Relaxed point defects in Pr2Ni3Ge5 (Ibam)

Each is one defect in a periodic cell, named by the atoms that it adds and removes. Nearby atoms may have rearranged, and its site needn't be the most stable one. Unless it was free, the lattice is the bulk crystal's, which may come from another functional.

One interstitial H atom (Ge10HNi6Pr4), relaxed in r2SCAN with the lattice free:
21
Lattice="-0.0263 -0.0021 -6.0014 4.8359 5.9801 -14.9799 4.8031 -5.9632 -14.9842" pbc="T T T"
Ge 8.23 -1.272 -30.075
Ge 8.253 1.192 -27.089
Pr 7.169 -1.613 -27.021
Pr 7.217 1.551 -24.067
Ni 5.91 -1.641 -23.984
Ni 5.926 1.527 -20.976
Ge 4.849 -3.083 -19.511
Ge 4.855 -0.076 -19.508
Ge 4.854 3.104 -19.523
Ni 4.872 5.768 -19.532
Ge 5.004 0.03 -16.576
Ni 4.837 -5.824 -16.489
Ge 4.856 -3.196 -16.523
Ge 4.849 2.966 -16.499
H 3.347 -0.533 -16.069
Ni 3.753 -1.64 -15.035
Ni 3.818 1.54 -12.055
Pr 2.508 -1.63 -12.035
Pr 2.549 1.511 -8.978
Ge 1.383 -1.303 -8.921
Ge 1.492 1.192 -5.944
